Relaxed structures: Cmcm V2B3(010) on I4/mmm Ba2ZrS4(101)

9 cells of V2B3(010) on 2 of Ba2ZrS4(101), with [001] along [11-1]; the film is strained by +4.8% and −3.1% in the plane and −0.3% along its normal. The learned potential PET-MAD placed the film on the substrate, for up to three pairs of terminations. DFT then relaxed up to 6 Å on each side of the interface, with the rest of the substrate held and the rest of the film rigid, and the same atoms of each slab alone.

The interface (108 B, 20 Ba, 40 S, 72 V and 10 Zr atoms), relaxed in r2SCAN+rVV10:
250
Lattice="-2.4792 8.2626 0 -9.917 0 0 0 0 53.76" pbc="T T F"
Ba -7.439 4.789 6.751
S -9.68 6.959 6.974
S -5.197 6.963 6.983
Ba -9.905 0.384 8.088
Ba -4.965 0.515 8.295
S -9.598 3.451 8.574
S -5.282 3.508 8.605
Zr -9.941 5.912 9.236
Zr -4.94 5.936 9.246
S -2.482 5.755 9.287
S -7.443 6.007 9.617
S -7.556 0.112 10.248
S -2.364 0.162 10.238
Ba -7.467 3.114 11.153
Ba -2.456 3.096 11.217
S -9.968 5.194 11.722
S -4.908 5.214 11.729
Ba -7.438 7.341 12.424
Ba -2.479 7.341 12.424
S -9.917 2.003 13.345
S -4.958 2.003 13.345
Zr -9.917 4.463 14.118
S -7.438 4.463 14.118
Zr -4.958 4.463 14.118
S -2.479 4.463 14.118
S -9.917 6.924 14.892
S -4.958 6.924 14.892
Ba -7.438 1.586 15.812
Ba -2.479 1.586 15.812
S -9.917 3.72 16.483
S -4.958 3.72 16.483
Ba -7.438 5.853 17.154
Ba -2.479 5.853 17.154
S -9.917 0.515 18.075
S -4.958 0.515 18.075
Zr -9.917 2.976 18.848
S -7.438 2.976 18.848
Zr -4.958 2.976 18.848
S -2.479 2.976 18.848
S -9.917 5.436 19.622
S -4.958 5.436 19.622
Ba -7.438 0.099 20.542
Ba -2.479 0.099 20.542
S -9.917 2.232 21.213
S -4.958 2.232 21.213
Ba -7.438 4.365 21.884
Ba -2.479 4.365 21.884
S -7.438 7.29 22.804
S -2.479 7.29 22.804
Zr -9.917 1.488 23.578
S -7.438 1.488 23.578
Zr -4.958 1.488 23.578
S -2.479 1.488 23.578
S -10.03 3.971 24.386
S -4.999 3.937 24.654
Ba -4.988 7.009 24.721
Ba -9.97 6.942 25.322
S -4.939 0.421 25.986
S -9.981 0.57 26.015
Ba -7.746 2.99 26.334
Ba -2.516 2.588 26.41
Ba -4.884 5.273 27.896
S -8.226 5.556 28.058
Zr -7.675 7.934 28.53
Zr -9.746 0.562 28.626
S -2.043 6.223 28.595
S -7.319 1.177 28.674
S -10.606 3.002 28.721
S -4.5 2.536 28.775
S -5.202 8.055 28.808
V -1.662 4.659 30.54
V -3.897 1.049 30.64
V -8.57 5.599 30.58
V -7.017 0.121 30.73
V -7.804 2.736 30.652
V -5.575 6.596 30.734
V -0.92 1.955 30.768
V -4.766 3.658 30.754
V -2.551 7.302 30.755
B -6.666 4.67 31.231
B -7.553 7.441 31.151
B -8.986 0.948 31.26
B -9.652 3.763 31.321
B -3.732 5.523 31.258
B -10.486 6.5 31.309
B -1.944 0.088 31.399
B -5.897 1.895 31.392
B -2.795 2.847 31.353
B -5.442 0.506 32.21
B -9.283 2.358 32.214
B -6.326 3.294 32.218
B -3.229 4.216 32.206
B -10.106 5.122 32.19
B -7.123 6.053 32.163
B -4.087 6.923 32.242
B -10.971 7.866 32.233
B -2.438 1.444 32.257
V -0.489 0.525 33.136
V -7.391 1.436 33.124
V -4.347 2.369 33.103
V -1.314 3.282 33.097
V -8.214 4.208 33.113
V -5.183 5.117 33.122
V -2.138 6.028 33.105
V -9.016 6.95 33.103
V -6.01 7.859 33.104
B -5.456 0.517 33.944
B -9.306 2.36 33.949
B -6.293 3.282 33.948
B -3.247 4.2 33.944
B -10.135 5.116 33.935
B -7.114 6.034 33.923
B -2.428 1.443 33.968
B -4.08 6.943 33.958
B -10.966 7.866 33.953
B -2.017 0.061 34.826
B -8.898 0.982 34.831
B -5.873 1.898 34.817
B -2.838 2.824 34.826
B -9.722 3.741 34.819
B -6.701 4.662 34.82
B -3.662 5.57 34.827
B -10.551 6.487 34.818
B -7.521 7.405 34.823
V -6.973 0.064 35.668
V -3.943 0.983 35.668
V -0.913 1.901 35.668
V -7.799 2.819 35.668
V -4.769 3.737 35.668
V -1.739 4.655 35.668
V -8.626 5.573 35.668
V -5.596 6.491 35.668
V -2.565 7.409 35.668
B -2.015 0.064 36.534
B -8.902 0.982 36.534
B -5.871 1.9 36.534
B -2.841 2.818 36.534
B -9.728 3.736 36.534
B -6.698 4.655 36.534
B -3.667 5.573 36.534
B -10.554 6.491 36.534
B -7.524 7.409 36.534
B -5.458 0.523 37.487
B -2.428 1.441 37.487
B -9.315 2.359 37.487
B -6.285 3.277 37.487
B -3.255 4.195 37.487
B -10.141 5.113 37.487
B -7.111 6.031 37.487
B -4.081 6.949 37.487
B -10.968 7.867 37.487
V -0.5 0.523 38.112
V -7.386 1.441 38.112
V -4.356 2.359 38.112
V -1.326 3.277 38.112
V -8.213 4.196 38.112
V -5.183 5.114 38.112
V -2.152 6.032 38.112
V -9.039 6.95 38.112
V -6.009 7.868 38.112
V -5.459 0.523 39.784
V -2.429 1.441 39.784
V -9.316 2.359 39.784
V -6.286 3.277 39.784
V -3.255 4.195 39.784
V -10.142 5.113 39.784
V -7.112 6.031 39.784
V -4.082 6.949 39.784
V -10.969 7.867 39.784
B -0.501 0.522 40.408
B -7.388 1.44 40.408
B -4.358 2.358 40.408
B -1.327 3.277 40.408
B -8.214 4.195 40.408
B -5.184 5.113 40.408
B -2.154 6.031 40.408
B -9.041 6.949 40.408
B -6.01 7.867 40.408
B -6.973 0.064 41.362
B -3.943 0.982 41.362
B -0.913 1.9 41.362
B -7.799 2.818 41.362
B -4.769 3.736 41.362
B -1.739 4.654 41.362
B -8.626 5.572 41.362
B -5.596 6.49 41.362
B -2.565 7.409 41.362
V -2.015 0.064 42.229
V -8.902 0.982 42.229
V -5.872 1.9 42.229
V -2.842 2.818 42.229
V -9.729 3.736 42.229
V -6.698 4.655 42.229
V -3.668 5.573 42.229
V -10.555 6.491 42.229
V -7.525 7.409 42.229
B -6.974 0.065 43.077
B -3.944 0.983 43.077
B -0.913 1.901 43.077
B -7.8 2.819 43.077
B -4.77 3.737 43.077
B -1.74 4.655 43.077
B -8.627 5.573 43.077
B -5.596 6.491 43.077
B -2.566 7.409 43.077
B -0.5 0.524 43.948
B -7.387 1.442 43.948
B -4.357 2.36 43.948
B -1.327 3.278 43.948
B -8.214 4.196 43.948
B -5.183 5.114 43.948
B -2.153 6.032 43.948
B -9.04 6.95 43.948
B -6.01 7.868 43.948
V -5.458 0.523 44.759
V -2.428 1.442 44.759
V -9.315 2.36 44.759
V -6.284 3.278 44.759
V -3.254 4.196 44.759
V -10.141 5.114 44.759
V -7.111 6.032 44.759
V -4.081 6.95 44.759
V -10.968 7.868 44.759
B -0.502 0.523 45.665
B -7.388 1.441 45.665
B -4.358 2.359 45.665
B -1.328 3.277 45.665
B -8.215 4.195 45.665
B -5.185 5.113 45.665
B -2.155 6.031 45.665
B -9.041 6.949 45.665
B -6.011 7.868 45.665
B -6.977 0.061 46.654
B -3.947 0.979 46.654
B -0.917 1.897 46.654
B -7.804 2.816 46.654
B -4.774 3.734 46.654
B -1.743 4.652 46.654
B -8.63 5.57 46.654
B -5.6 6.488 46.654
B -2.57 7.406 46.654
V -2.019 0.063 47.119
V -8.906 0.981 47.119
V -5.876 1.899 47.119
V -2.846 2.817 47.119
V -9.733 3.735 47.119
V -6.702 4.653 47.119
V -3.672 5.571 47.119
V -10.559 6.489 47.119
V -7.529 7.407 47.119

The strained slab of Cmcm V2B3(010) alone (108 B and 72 V atoms), relaxed in r2SCAN+rVV10:
180
Lattice="-2.4792 8.2626 0 -9.917 0 0 0 0 30.24" pbc="T T F"
V -7.143 0.009 6.911
V -4.112 0.927 6.911
V -1.082 1.845 6.911
V -7.969 2.763 6.911
V -4.939 3.681 6.911
V -1.909 4.599 6.911
V -8.795 5.517 6.911
V -5.765 6.435 6.911
V -2.735 7.353 6.911
B -2.184 0.009 7.428
B -9.071 0.927 7.428
B -6.041 1.845 7.428
B -3.01 2.763 7.428
B -9.897 3.681 7.428
B -6.867 4.599 7.428
B -3.837 5.517 7.428
B -10.724 6.435 7.428
B -7.694 7.353 7.428
B -5.628 0.468 8.378
B -2.597 1.386 8.378
B -9.484 2.304 8.378
B -6.454 3.222 8.378
B -3.424 4.14 8.378
B -10.31 5.058 8.378
B -7.28 5.976 8.378
B -4.25 6.894 8.378
B -11.137 7.812 8.378
V -0.669 0.468 9.289
V -7.556 1.386 9.289
V -4.526 2.304 9.289
V -1.496 3.222 9.289
V -8.382 4.14 9.289
V -5.352 5.058 9.289
V -2.322 5.976 9.289
V -9.209 6.894 9.289
V -6.178 7.812 9.289
B -5.627 0.468 10.116
B -2.597 1.386 10.116
B -9.484 2.304 10.116
B -6.454 3.222 10.116
B -3.424 4.14 10.116
B -10.31 5.058 10.116
B -7.28 5.976 10.116
B -4.25 6.894 10.116
B -11.137 7.812 10.116
B -2.184 0.009 10.991
B -9.071 0.927 10.991
B -6.041 1.845 10.991
B -3.01 2.763 10.991
B -9.897 3.681 10.991
B -6.867 4.599 10.991
B -3.837 5.517 10.991
B -10.724 6.435 10.991
B -7.694 7.353 10.991
V -7.142 0.009 11.837
V -4.112 0.927 11.837
V -1.082 1.845 11.837
V -7.969 2.763 11.837
V -4.939 3.681 11.837
V -1.909 4.599 11.837
V -8.795 5.517 11.837
V -5.765 6.435 11.837
V -2.735 7.353 11.837
B -2.184 0.009 12.704
B -9.071 0.927 12.704
B -6.041 1.845 12.704
B -3.011 2.763 12.704
B -9.898 3.681 12.704
B -6.867 4.599 12.704
B -3.837 5.517 12.704
B -10.724 6.435 12.704
B -7.694 7.353 12.704
B -5.628 0.467 13.657
B -2.598 1.385 13.657
B -9.485 2.303 13.657
B -6.454 3.221 13.657
B -3.424 4.139 13.657
B -10.311 5.057 13.657
B -7.281 5.976 13.657
B -4.251 6.894 13.657
B -11.137 7.812 13.657
V -0.669 0.468 14.282
V -7.556 1.386 14.282
V -4.526 2.304 14.282
V -1.496 3.222 14.282
V -8.383 4.14 14.282
V -5.352 5.058 14.282
V -2.322 5.976 14.282
V -9.209 6.894 14.282
V -6.179 7.812 14.282
V -5.629 0.467 15.954
V -2.599 1.385 15.954
V -9.486 2.304 15.954
V -6.455 3.221 15.954
V -3.425 4.14 15.954
V -10.312 5.058 15.954
V -7.282 5.976 15.954
V -4.252 6.894 15.954
V -11.138 7.812 15.954
B -0.671 0.467 16.578
B -7.557 1.385 16.578
B -4.527 2.303 16.578
B -1.497 3.221 16.578
B -8.384 4.139 16.578
B -5.354 5.057 16.578
B -2.324 5.975 16.578
B -9.21 6.893 16.578
B -6.18 7.811 16.578
B -7.143 0.008 17.531
B -4.112 0.926 17.531
B -1.082 1.845 17.531
B -7.969 2.763 17.531
B -4.939 3.681 17.531
B -1.909 4.599 17.531
B -8.795 5.517 17.531
B -5.765 6.435 17.531
B -2.735 7.353 17.531
V -2.185 0.009 18.398
V -9.072 0.927 18.398
V -6.042 1.845 18.398
V -3.011 2.763 18.398
V -9.898 3.681 18.398
V -6.868 4.599 18.398
V -3.838 5.517 18.398
V -10.725 6.435 18.398
V -7.694 7.353 18.398
B -7.143 0.009 19.246
B -4.113 0.927 19.246
B -1.083 1.845 19.246
B -7.97 2.763 19.246
B -4.94 3.681 19.246
B -1.909 4.599 19.246
B -8.796 5.517 19.246
B -5.766 6.436 19.246
B -2.736 7.354 19.246
B -0.67 0.468 20.117
B -7.557 1.386 20.117
B -4.527 2.304 20.117
B -1.496 3.222 20.117
B -8.383 4.14 20.117
B -5.353 5.058 20.117
B -2.323 5.976 20.117
B -9.21 6.894 20.117
B -6.179 7.813 20.117
V -5.628 0.468 20.929
V -2.598 1.386 20.929
V -9.484 2.304 20.929
V -6.454 3.222 20.929
V -3.424 4.14 20.929
V -10.311 5.058 20.929
V -7.281 5.976 20.929
V -4.25 6.894 20.929
V -11.137 7.812 20.929
B -0.671 0.467 21.835
B -7.558 1.385 21.835
B -4.528 2.304 21.835
B -1.498 3.222 21.835
B -8.384 4.14 21.835
B -5.354 5.058 21.835
B -2.324 5.976 21.835
B -9.211 6.894 21.835
B -6.181 7.812 21.835
B -7.147 0.006 22.824
B -4.117 0.924 22.824
B -1.087 1.842 22.824
B -7.973 2.76 22.824
B -4.943 3.678 22.824
B -1.913 4.596 22.824
B -8.8 5.514 22.824
B -5.77 6.432 22.824
B -2.739 7.35 22.824
V -2.189 0.007 23.289
V -9.076 0.925 23.289
V -6.046 1.843 23.289
V -3.015 2.761 23.289
V -9.902 3.68 23.289
V -6.872 4.598 23.289
V -3.842 5.516 23.289
V -10.729 6.434 23.289
V -7.698 7.352 23.289

The interface (108 B, 20 Ba, 40 S, 72 V and 10 Zr atoms), relaxed in r2SCAN+rVV10:
250
Lattice="-2.4792 8.2626 0 -9.917 0 0 0 0 53.76" pbc="T T F"
S -9.876 6.918 6.58
Ba -9.635 0.436 7.729
Ba -5.227 0.503 7.801
S -9.833 3.316 8.506
S -5.001 3.405 8.621
Zr -9.898 5.754 8.712
S -2.489 5.875 8.963
S -7.413 5.961 9.023
S -2.446 0.141 9.11
Zr -4.956 5.802 9.135
S -7.455 0.098 9.929
Ba -2.396 3.034 10.643
Ba -7.485 3.091 10.769
S -9.93 5.224 11.344
S -4.949 5.553 11.481
Ba -7.614 7.31 12.092
Ba -2.304 7.311 12.088
S -9.917 2.003 12.954
S -4.958 2.003 12.954
Zr -9.917 4.463 13.729
S -7.438 4.463 13.729
Zr -4.958 4.463 13.729
S -2.479 4.463 13.729
S -9.917 6.924 14.502
S -4.958 6.924 14.502
Ba -7.438 1.586 15.422
Ba -2.479 1.586 15.422
S -9.917 3.72 16.093
S -4.958 3.72 16.093
Ba -7.438 5.853 16.764
Ba -2.479 5.853 16.764
S -9.917 0.515 17.684
S -4.958 0.515 17.684
Zr -9.917 2.976 18.458
S -7.438 2.976 18.458
Zr -4.958 2.976 18.458
S -2.479 2.976 18.458
S -9.917 5.436 19.232
S -4.958 5.436 19.232
Ba -7.438 0.099 20.152
Ba -2.479 0.099 20.152
S -9.917 2.232 20.823
S -4.958 2.232 20.823
Ba -7.438 4.365 21.494
Ba -2.479 4.365 21.494
S -7.438 7.29 22.414
S -2.479 7.29 22.414
Zr -9.917 1.488 23.189
S -7.438 1.488 23.189
Zr -4.958 1.488 23.189
S -2.479 1.488 23.189
S -9.917 3.948 23.962
S -4.958 3.948 23.962
Ba -9.898 6.949 24.54
Ba -4.959 6.942 24.585
S -4.924 0.705 25.592
S -9.902 0.954 25.796
Ba -2.606 2.726 26.012
Ba -7.278 2.786 26.004
S -7.352 5.88 26.468
S -2.519 5.989 26.493
Ba -10.041 5.032 27.886
Zr -7.418 8.053 28.015
Zr -12.33 8.131 28.21
Ba -4.703 5.241 28.291
S -4.971 2.341 28.365
S -2.479 0.044 28.576
S -9.891 8.227 28.581
S -9.921 2.329 29.318
S -7.609 5.893 29.552
V -1.094 0.449 30.678
V -7.989 1.318 30.683
V -4.92 2.276 30.697
V -9.531 6.951 30.719
V -6.49 7.772 30.742
V -1.814 3.209 30.78
V -8.717 4.07 30.807
V -2.669 5.943 30.79
V -5.768 5.025 30.901
B -3.784 4.115 31.27
B -10.657 5.051 31.306
B -11.54 7.783 31.308
B -5.951 0.461 31.358
B -2.996 1.381 31.37
B -6.832 3.166 31.358
B -4.593 6.847 31.381
B -9.848 2.28 31.5
B -7.668 5.949 31.54
B -9.437 0.875 32.279
B -6.42 1.808 32.272
B -3.395 2.756 32.258
B -10.26 3.689 32.306
B -7.242 4.536 32.346
B -4.176 5.477 32.3
B -11.079 6.42 32.256
B -8.064 7.361 32.315
B -5.027 8.248 32.29
V -9.987 8.248 33.149
V -4.477 0.907 33.169
V -1.466 1.821 33.175
V -8.338 2.735 33.205
V -5.321 3.65 33.191
V -2.254 4.573 33.181
V -9.172 5.489 33.206
V -6.115 6.419 33.2
V -3.091 7.335 33.166
B -9.438 0.897 34.015
B -6.41 1.816 34.011
B -3.376 2.746 34.005
B -10.263 3.663 34.028
B -7.237 4.567 34.047
B -4.194 5.49 34.021
B -11.086 6.415 34.004
B -8.06 7.334 34.03
B -5.025 8.25 34.017
B -5.997 0.446 34.896
B -2.96 1.368 34.892
B -9.85 2.276 34.894
B -6.817 3.188 34.903
B -3.786 4.115 34.894
B -10.68 5.04 34.897
B -7.649 5.955 34.901
B -4.607 6.873 34.895
B -11.499 7.787 34.892
V -1.033 0.444 35.742
V -7.92 1.362 35.742
V -4.89 2.28 35.742
V -1.86 3.198 35.742
V -8.747 4.116 35.742
V -5.716 5.034 35.742
V -2.686 5.952 35.742
V -9.573 6.87 35.742
V -6.543 7.788 35.742
B -5.992 0.444 36.609
B -2.962 1.362 36.609
B -9.849 2.28 36.609
B -6.819 3.198 36.609
B -3.788 4.116 36.609
B -10.675 5.034 36.609
B -7.645 5.952 36.609
B -4.615 6.87 36.609
B -11.502 7.788 36.609
B -9.436 0.902 37.562
B -6.406 1.82 37.562
B -3.376 2.738 37.562
B -10.262 3.656 37.562
B -7.232 4.574 37.562
B -4.202 5.493 37.562
B -11.089 6.411 37.562
B -8.059 7.329 37.562
B -5.028 8.247 37.562
V -4.477 0.903 38.187
V -1.447 1.821 38.187
V -8.334 2.739 38.187
V -5.304 3.657 38.187
V -2.273 4.575 38.187
V -9.16 5.493 38.187
V -6.13 6.411 38.187
V -3.1 7.329 38.187
V -9.987 8.247 38.187
V -9.437 0.902 39.858
V -6.407 1.821 39.858
V -3.376 2.739 39.858
V -10.263 3.657 39.858
V -7.233 4.575 39.858
V -4.203 5.493 39.858
V -11.09 6.411 39.858
V -8.059 7.329 39.858
V -5.029 8.247 39.858
B -4.479 0.902 40.483
B -1.448 1.82 40.483
B -8.335 2.738 40.483
B -5.305 3.656 40.483
B -2.275 4.574 40.483
B -9.162 5.492 40.483
B -6.131 6.41 40.483
B -3.101 7.328 40.483
B -9.988 8.246 40.483
B -1.034 0.444 41.436
B -7.92 1.362 41.436
B -4.89 2.28 41.436
B -1.86 3.198 41.436
B -8.747 4.116 41.436
B -5.716 5.034 41.436
B -2.686 5.952 41.436
B -9.573 6.87 41.436
B -6.543 7.788 41.436
V -5.993 0.444 42.303
V -2.963 1.362 42.303
V -9.85 2.28 42.303
V -6.819 3.198 42.303
V -3.789 4.116 42.303
V -10.676 5.034 42.303
V -7.646 5.952 42.303
V -4.616 6.87 42.303
V -11.502 7.788 42.303
B -1.034 0.444 43.151
B -7.921 1.362 43.151
B -4.891 2.28 43.151
B -1.861 3.198 43.151
B -8.748 4.116 43.151
B -5.717 5.035 43.151
B -2.687 5.953 43.151
B -9.574 6.871 43.151
B -6.544 7.789 43.151
B -4.478 0.903 44.022
B -1.448 1.821 44.022
B -8.335 2.739 44.022
B -5.304 3.657 44.022
B -2.274 4.575 44.022
B -9.161 5.494 44.022
B -6.131 6.412 44.022
B -3.101 7.33 44.022
B -9.987 8.248 44.022
V -9.436 0.903 44.834
V -6.406 1.821 44.834
V -3.375 2.739 44.834
V -10.262 3.657 44.834
V -7.232 4.575 44.834
V -4.202 5.493 44.834
V -11.088 6.411 44.834
V -8.058 7.33 44.834
V -5.028 8.248 44.834
B -4.479 0.902 45.74
B -1.449 1.821 45.74
B -8.336 2.739 45.74
B -5.306 3.657 45.74
B -2.276 4.575 45.74
B -9.162 5.493 45.74
B -6.132 6.411 45.74
B -3.102 7.329 45.74
B -9.989 8.247 45.74
B -1.038 0.441 46.729
B -7.925 1.359 46.729
B -4.895 2.277 46.729
B -1.864 3.195 46.729
B -8.751 4.113 46.729
B -5.721 5.031 46.729
B -2.691 5.949 46.729
B -9.578 6.867 46.729
B -6.547 7.785 46.729
V -5.997 0.442 47.194
V -2.967 1.36 47.194
V -9.854 2.279 47.194
V -6.823 3.197 47.194
V -3.793 4.115 47.194
V -10.68 5.033 47.194
V -7.65 5.951 47.194
V -4.62 6.869 47.194
V -11.506 7.787 47.194

The slab of I4/mmm Ba2ZrS4(101) alone (20 Ba, 40 S and 10 Zr atoms), relaxed in r2SCAN+rVV10:
70
Lattice="-2.4792 8.2626 0 -9.917 0 0 0 0 38.4" pbc="T T F"
S -9.876 6.918 7.322
Ba -9.635 0.436 8.471
Ba -5.227 0.503 8.542
S -9.833 3.316 9.248
S -5.001 3.405 9.363
Zr -9.898 5.754 9.454
S -2.489 5.875 9.705
S -7.413 5.961 9.765
S -2.446 0.141 9.851
Zr -4.956 5.802 9.877
S -7.455 0.098 10.671
Ba -2.396 3.034 11.384
Ba -7.485 3.091 11.511
S -9.93 5.224 12.086
S -4.949 5.553 12.223
Ba -7.614 7.31 12.834
Ba -2.304 7.311 12.83
S -9.917 2.003 13.696
S -4.958 2.003 13.696
Zr -9.917 4.463 14.47
S -7.438 4.463 14.47
Zr -4.958 4.463 14.47
S -2.479 4.463 14.47
S -9.917 6.924 15.244
S -4.958 6.924 15.244
Ba -7.438 1.586 16.164
Ba -2.479 1.586 16.164
S -9.917 3.72 16.835
S -4.958 3.72 16.835
Ba -7.438 5.853 17.506
Ba -2.479 5.853 17.506
S -9.917 0.515 18.426
S -4.958 0.515 18.426
Zr -9.917 2.976 19.2
S -7.438 2.976 19.2
Zr -4.958 2.976 19.2
S -2.479 2.976 19.2
S -9.917 5.436 19.974
S -4.958 5.436 19.974
Ba -7.438 0.099 20.894
Ba -2.479 0.099 20.894
S -9.917 2.232 21.565
S -4.958 2.232 21.565
Ba -7.438 4.365 22.236
Ba -2.479 4.365 22.236
S -7.438 7.29 23.156
S -2.479 7.29 23.156
Zr -9.917 1.488 23.93
S -7.438 1.488 23.93
Zr -4.958 1.488 23.93
S -2.479 1.488 23.93
S -9.917 3.948 24.704
S -4.958 3.948 24.704
Ba -9.746 6.916 25.568
Ba -5.13 6.911 25.577
S -9.937 0.435 26.188
S -4.944 0.732 26.313
Ba -7.381 2.861 26.909
Ba -2.575 2.914 27.044
S -7.421 5.854 27.742
Zr -9.927 0.159 28.53
S -2.517 5.817 28.539
S -9.951 8.26 28.638
S -2.469 0.083 28.722
Zr -4.981 0.18 28.955
S -9.871 2.554 29.057
S -5.042 2.628 29.174
Ba -9.674 5.456 29.874
Ba -5.232 5.509 29.953
S -7.49 7.292 31.08

The interface (108 B, 20 Ba, 40 S, 72 V and 10 Zr atoms), relaxed in r2SCAN+rVV10:
250
Lattice="-2.4792 8.2626 0 -9.917 0 0 0 0 56" pbc="T T F"
Ba -5.021 2.041 7.466
S -7.438 7.293 7.865
S -4.889 4.914 8.12
S -9.989 4.845 8.196
S -2.486 7.612 8.339
Zr -9.932 7.192 8.564
Zr -4.952 7.329 8.603
S -7.204 1.491 9.404
S -2.741 1.515 9.351
Ba -7.483 4.487 10.224
Ba -2.457 4.513 10.262
S -9.864 6.78 10.943
S -5.015 6.771 10.93
Ba -9.882 0.585 11.499
Ba -4.976 0.569 11.674
S -9.917 3.491 12.519
S -4.958 3.491 12.519
Zr -9.917 5.951 13.293
S -7.438 5.951 13.293
Zr -4.958 5.951 13.293
S -2.479 5.951 13.293
S -7.438 0.149 14.067
S -2.479 0.149 14.067
Ba -7.438 3.074 14.987
Ba -2.479 3.074 14.987
S -9.917 5.207 15.658
S -4.958 5.207 15.658
Ba -7.438 7.341 16.329
Ba -2.479 7.341 16.329
S -9.917 2.003 17.249
S -4.958 2.003 17.249
Zr -9.917 4.463 18.023
S -7.438 4.463 18.023
Zr -4.958 4.463 18.023
S -2.479 4.463 18.023
S -9.917 6.924 18.797
S -4.958 6.924 18.797
Ba -7.438 1.586 19.717
Ba -2.479 1.586 19.717
S -9.917 3.72 20.388
S -4.958 3.72 20.388
Ba -7.438 5.853 21.059
Ba -2.479 5.853 21.059
S -9.917 0.515 21.979
S -4.958 0.515 21.979
Zr -9.917 2.976 22.753
S -7.438 2.976 22.753
Zr -4.958 2.976 22.753
S -2.479 2.976 22.753
S -9.917 5.436 23.527
S -4.958 5.436 23.527
Ba -7.438 0.099 24.447
Ba -2.479 0.099 24.447
S -9.87 2.186 25.126
S -5.006 2.162 25.123
Ba -2.446 4.388 25.649
Ba -7.45 4.356 25.741
S -7.473 7.31 26.822
S -2.397 7.321 26.765
S -2.461 1.444 27.303
Zr -4.988 1.573 27.542
Zr -9.862 1.553 27.551
S -7.431 1.637 27.616
S -4.804 4.066 28.016
S -10.004 4.069 28.054
Ba -4.974 6.99 28.816
Ba -9.876 7.037 28.867
Ba -2.443 3.12 29.76
S -10.061 0.739 30.065
S -4.867 0.805 30.055
V -1.466 0.407 32.123
V -8.559 1.234 32.066
V -5.385 2.138 32.081
V -7.094 7.769 32.074
V -9.293 4.074 32.165
V -6.246 4.962 32.164
V -3.194 5.88 32.216
V -10.124 6.775 32.247
V -2.39 3.141 32.334
B -7.357 3.105 32.646
B -5.131 6.812 32.63
B -6.589 0.352 32.724
B -3.444 1.294 32.744
B -4.351 4.029 32.673
B -11.197 4.968 32.693
B -8.156 5.893 32.678
B -10.366 2.232 32.776
B -12.027 7.697 32.795
B -6.948 1.75 33.604
B -7.763 4.496 33.623
B -4.737 5.426 33.632
B -8.579 7.253 33.645
B -5.551 8.159 33.616
B -9.963 0.835 33.68
B -3.944 2.661 33.666
B -10.766 3.614 33.693
B -11.621 6.315 33.699
V -5.017 0.819 34.525
V -8.859 2.67 34.547
V -5.858 3.584 34.547
V -6.653 6.333 34.545
V -1.986 1.738 34.571
V -2.813 4.496 34.599
V -9.672 5.425 34.585
V -3.631 7.251 34.574
V -10.506 8.178 34.556
B -9.96 0.831 35.399
B -6.935 1.749 35.366
B -3.927 2.658 35.392
B -10.78 3.589 35.408
B -7.758 4.501 35.373
B -4.743 5.416 35.376
B -11.617 6.334 35.409
B -8.58 7.257 35.383
B -5.566 8.166 35.371
B -6.519 0.375 36.257
B -3.502 1.278 36.259
B -10.372 2.207 36.269
B -7.345 3.123 36.256
B -4.333 4.04 36.263
B -11.202 4.96 36.276
B -8.166 5.878 36.26
B -5.154 6.793 36.26
B -12.033 7.715 36.269
V -1.564 0.369 37.108
V -8.451 1.287 37.108
V -5.421 2.205 37.108
V -2.391 3.123 37.108
V -9.277 4.041 37.108
V -6.247 4.959 37.108
V -3.217 5.878 37.108
V -10.104 6.796 37.108
V -7.074 7.714 37.108
B -6.523 0.369 37.975
B -3.493 1.287 37.975
B -10.38 2.205 37.975
B -7.349 3.123 37.975
B -4.319 4.041 37.975
B -11.206 4.959 37.975
B -8.176 5.877 37.975
B -5.146 6.795 37.975
B -12.032 7.713 37.975
B -9.967 0.827 38.928
B -6.936 1.745 38.928
B -3.906 2.663 38.928
B -10.793 3.582 38.928
B -7.763 4.5 38.928
B -4.733 5.418 38.928
B -11.619 6.336 38.928
B -8.589 7.254 38.928
B -5.559 8.172 38.928
V -5.008 0.828 39.553
V -1.978 1.746 39.553
V -8.865 2.664 39.553
V -5.834 3.582 39.553
V -2.804 4.5 39.553
V -9.691 5.418 39.553
V -6.661 6.336 39.553
V -3.631 7.254 39.553
V -10.517 8.172 39.553
V -9.968 0.828 41.225
V -6.937 1.746 41.225
V -3.907 2.664 41.225
V -10.794 3.582 41.225
V -7.764 4.5 41.225
V -4.734 5.418 41.225
V -11.62 6.336 41.225
V -8.59 7.254 41.225
V -5.56 8.172 41.225
B -5.009 0.827 41.849
B -1.979 1.745 41.849
B -8.866 2.663 41.849
B -5.836 3.581 41.849
B -2.806 4.499 41.849
B -9.692 5.417 41.849
B -6.662 6.335 41.849
B -3.632 7.253 41.849
B -10.519 8.171 41.849
B -1.564 0.369 42.803
B -8.451 1.287 42.803
B -5.421 2.205 42.803
B -2.391 3.123 42.803
B -9.277 4.041 42.803
B -6.247 4.959 42.803
B -3.217 5.877 42.803
B -10.104 6.795 42.803
B -7.074 7.713 42.803
V -6.524 0.369 43.669
V -3.494 1.287 43.669
V -10.38 2.205 43.669
V -7.35 3.123 43.669
V -4.32 4.041 43.669
V -11.207 4.959 43.669
V -8.177 5.877 43.669
V -5.146 6.795 43.669
V -12.033 7.713 43.669
B -1.565 0.369 44.518
B -8.452 1.287 44.518
B -5.422 2.205 44.518
B -2.392 3.123 44.518
B -9.278 4.042 44.518
B -6.248 4.96 44.518
B -3.218 5.878 44.518
B -10.105 6.796 44.518
B -7.075 7.714 44.518
B -5.009 0.828 45.389
B -1.978 1.746 45.389
B -8.865 2.664 45.389
B -5.835 3.583 45.389
B -2.805 4.5 45.389
B -9.692 5.419 45.389
B -6.662 6.337 45.389
B -3.631 7.255 45.389
B -10.518 8.173 45.389
V -9.966 0.828 46.2
V -6.936 1.746 46.2
V -3.906 2.664 46.2
V -10.793 3.582 46.2
V -7.763 4.5 46.2
V -4.732 5.418 46.2
V -11.619 6.337 46.2
V -8.589 7.255 46.2
V -5.559 8.173 46.2
B -5.01 0.828 47.106
B -1.98 1.746 47.106
B -8.867 2.664 47.106
B -5.836 3.582 47.106
B -2.806 4.5 47.106
B -9.693 5.418 47.106
B -6.663 6.336 47.106
B -3.633 7.254 47.106
B -10.52 8.172 47.106
B -1.569 0.366 48.095
B -8.456 1.284 48.095
B -5.425 2.202 48.095
B -2.395 3.12 48.095
B -9.282 4.038 48.095
B -6.252 4.956 48.095
B -3.222 5.874 48.095
B -10.108 6.793 48.095
B -7.078 7.71 48.095
V -6.528 0.367 48.56
V -3.498 1.286 48.56
V -10.384 2.204 48.56
V -7.354 3.122 48.56
V -4.324 4.04 48.56
V -11.211 4.958 48.56
V -8.181 5.876 48.56
V -5.15 6.794 48.56
V -12.037 7.712 48.56
